Relaxed point defects in Ti2CN (P4/mmm)

Each is one defect in a periodic cell, named by the atoms that it adds and removes. Nearby atoms may have rearranged, and its site needn't be the most stable one. Unless it was free, the lattice is the bulk crystal's, which may come from another functional.

Mn in place of one Ti atom (C18MnN18Ti35, net moment 3.2 μB), relaxed in r2SCAN:
72
Lattice="-3.0246 -3.0246 8.5501 6.0492 -6.0492 4.2751 3.0246 9.0738 0" pbc="T T T"
N 1.51 4.533 0.001
Ti 1.514 -1.49 2.14
C 0.02 0.019 2.134
C 3.005 0.019 2.138
Mn 1.512 1.512 2.138
Ti 4.518 1.512 2.138
C 3.005 3.005 2.141
Ti 1.511 4.515 2.135
Ti 4.537 4.54 2.138
C 3.025 6.049 2.138
C 6.045 6.049 2.14
N 4.539 -4.538 4.273
Ti 6.072 -3.051 4.264
Ti 3.042 -3.009 4.276
N 1.514 -1.509 4.274
N 4.537 -1.512 4.275
Ti 0.026 0.026 4.28
Ti 3.002 0.026 4.286
Ti 6.032 -0.016 4.274
N 1.513 1.512 4.346
N 4.535 1.513 4.277
N 7.561 1.513 4.275
Ti 0.023 3.004 4.287
Ti 3.003 3.002 4.286
Ti 6.049 3.025 4.275
N 1.513 4.532 4.274
N 4.537 4.537 4.275
Ti 3.027 6.044 4.265
N 1.516 7.562 4.261
Ti 1.516 -4.535 6.41
Ti 4.556 -4.537 6.412
C 0.002 -3.026 6.404
C 3.029 -3.025 6.411
C 6.069 -3.044 6.412
Ti -1.512 -1.514 6.368
Ti 1.51 -1.51 6.412
Ti 4.537 -1.514 6.418
C 0 0 6.413
C 3.031 -0.006 6.421
C 6.054 0 6.41
Ti 4.533 1.514 6.419
Ti 7.562 1.509 6.412
C -0.002 3.026 6.421
C 3.027 3.027 6.421
C 6.053 3.025 6.41
Ti 1.512 4.537 6.413
Ti 1.512 1.514 6.457
Ti 3.033 -6.052 8.54
N 4.541 -4.536 8.548
Ti -3.003 -3.002 8.539
Ti -0.023 -3.004 8.538
N -1.513 -1.512 8.479
N 4.537 -1.518 8.549
Ti -0.026 -0.026 8.545
Ti 6.042 -0.017 8.544
N 1.513 -4.531 8.551
Ti 3.025 -3.025 8.55
N 1.509 -1.514 8.552
Ti 3.016 0.003 8.56
N 1.508 1.511 8.564
N 4.537 1.512 8.55
Ti -0.002 3.03 8.56
Ti 3.032 3.041 8.557
N 1.511 4.542 8.551
C 3.018 -6.043 10.679
Ti 1.512 -4.535 10.682
Ti 4.539 -4.539 10.688
C 3.02 -3.024 10.689
Ti 4.533 -1.515 10.69
C 3.02 -0.001 10.69
C 6.047 -0.002 10.679
Ti 4.541 1.511 10.681

Mn in place of one C atom (C17MnN18Ti36, net moment 2.2 μB), relaxed in r2SCAN:
72
Lattice="-3.0246 -3.0246 8.5501 6.0492 -6.0492 4.2751 3.0246 9.0738 0" pbc="T T T"
N 1.512 4.539 0.004
Ti 1.651 -1.645 2.134
Mn 0 0 2.138
C 3.019 -0.001 2.138
Ti 1.648 1.644 2.144
C 3.056 3.052 2.145
Ti 1.512 4.537 2.138
Ti 4.542 4.518 2.138
C 3.03 6.063 2.135
N 4.533 -4.536 4.265
Ti 6.046 -3.051 4.293
Ti 3.025 -3.025 4.275
N 1.517 -1.513 4.285
N 4.534 -1.514 4.273
Ti 3.003 0.001 4.263
Ti 6.045 -0.02 4.259
N 1.524 1.523 4.289
N 4.537 1.512 4.275
N 7.549 1.501 4.261
Ti -0.005 3 4.261
Ti 3.029 3.045 4.292
Ti 6.071 3.023 4.287
N 1.513 4.534 4.271
N 4.54 4.539 4.277
Ti 3.028 6.076 4.257
Ti -0.004 0.004 4.461
Ti 4.398 -4.404 6.416
C 0 -3.025 6.414
C 2.99 -3.002 6.417
C 6.044 -3.038 6.415
Ti -1.512 -1.512 6.413
Ti 1.514 -1.514 6.433
Ti 4.532 -1.493 6.412
C 3.02 0.001 6.418
C 6.018 -0.028 6.405
Ti 7.426 1.381 6.406
Ti 1.518 1.525 6.429
Ti 4.512 1.516 6.406
C 0 3.025 6.413
C 3.028 3.028 6.409
C 6.055 3.026 6.412
Ti 1.523 4.528 6.389
Ti 4.505 4.535 6.405
C -0.003 0.007 6.454
Ti 3.043 -6.045 8.534
N -1.503 -1.506 8.546
N 4.526 -1.512 8.547
Ti 0.006 0.014 8.546
N 4.534 1.504 8.541
Ti 3.038 3.019 8.531
N 1.524 4.526 8.536
N 1.512 -4.537 8.55
N 4.525 -4.526 8.564
Ti -0.018 -3.029 8.566
Ti 3.011 -3.019 8.569
N 1.515 -1.504 8.559
Ti 3.025 0 8.55
Ti 6.043 -0.014 8.554
N 1.523 1.512 8.553
N 7.552 1.506 8.554
Ti 0.005 3.049 8.564
C 6.052 -0.007 10.646
C 3.025 -6.049 10.687
Ti 1.544 -4.535 10.696
Ti 4.526 -4.528 10.711
C 3.021 -3.028 10.691
Ti 1.538 -1.516 10.694
Ti 4.531 -1.525 10.672
C 3.029 -0.001 10.682
Ti 4.536 1.514 10.667
C 3.06 3.002 10.683
Ti 6.054 -0.004 12.639

Mn in place of one N atom (C18MnN17Ti36, net moment 2.3 μB), relaxed in r2SCAN:
72
Lattice="-3.0246 -3.0246 8.5501 6.0492 -6.0492 4.2751 3.0246 9.0738 0" pbc="T T T"
C 3.025 -3.024 2.137
Ti 1.512 -1.496 2.122
C 0.002 0.003 2.13
C 3.022 0.007 2.136
Ti 4.524 1.516 2.131
C 3.025 3.026 2.139
Ti 1.511 4.523 2.128
C 3.026 6.048 2.137
Ti 4.544 4.55 2.162
Ti 1.513 1.517 2.359
N 4.509 -4.54 4.275
Ti 2.991 -3.03 4.269
Ti 5.887 -2.885 4.274
N 1.507 -1.508 4.276
N 4.494 -1.475 4.279
N 7.557 -1.492 4.277
Ti 0 0 4.275
Ti 3.042 -0.026 4.285
Ti 6.06 0.02 4.275
N 1.513 1.519 4.328
N 4.528 1.516 4.282
N 7.516 1.479 4.269
Ti 8.928 2.87 4.272
Ti 6.027 3.037 4.272
Ti 3.035 3.055 4.284
N 1.512 4.537 4.275
N 4.536 4.533 4.275
Ti 3.054 6.033 4.264
Ti -1.513 -1.517 6.191
Ti 4.548 -4.536 6.397
C 0.001 -3.023 6.412
C 3.025 -3.025 6.413
C 6.048 -3.026 6.413
Ti 1.501 -1.514 6.428
Ti 4.529 -1.506 6.433
C -0.002 -0.003 6.42
C 3.026 0.001 6.417
C 6.045 -0.001 6.411
Ti 1.522 1.521 6.387
Ti 4.537 1.512 6.413
Ti 7.552 1.504 6.438
C -0.001 3.025 6.413
C 3.029 3.026 6.414
C 6.047 3.023 6.409
Ti 4.545 4.531 6.392
Ti 1.514 4.551 6.422
Ti 3.007 -6.024 8.541
N 1.555 -4.575 8.546
N 4.542 -4.541 8.549
N 1.54 -1.51 8.55
N 4.538 -1.509 8.55
Ti 6.038 -0.03 8.541
N 4.546 1.509 8.543
N 7.561 1.506 8.497
N 1.516 4.516 8.549
Ti 0.162 -3.164 8.551
Ti 3.058 -3.019 8.557
Ti 6.02 -3.008 8.561
Mn -1.512 -1.512 8.55
Ti 3.046 -0.012 8.553
Ti 0.146 0.155 8.554
N 1.558 1.546 8.556
Ti 0 3.025 8.55
Ti 3.014 3.005 8.55
C 3.028 -6.056 10.689
Ti 4.537 -4.554 10.703
Ti 1.512 -4.537 10.688
C 3.025 -3.025 10.688
Ti 4.53 -1.525 10.663
C 3.025 0 10.688
C 6.048 -0.001 10.686
Ti 4.549 1.508 10.694
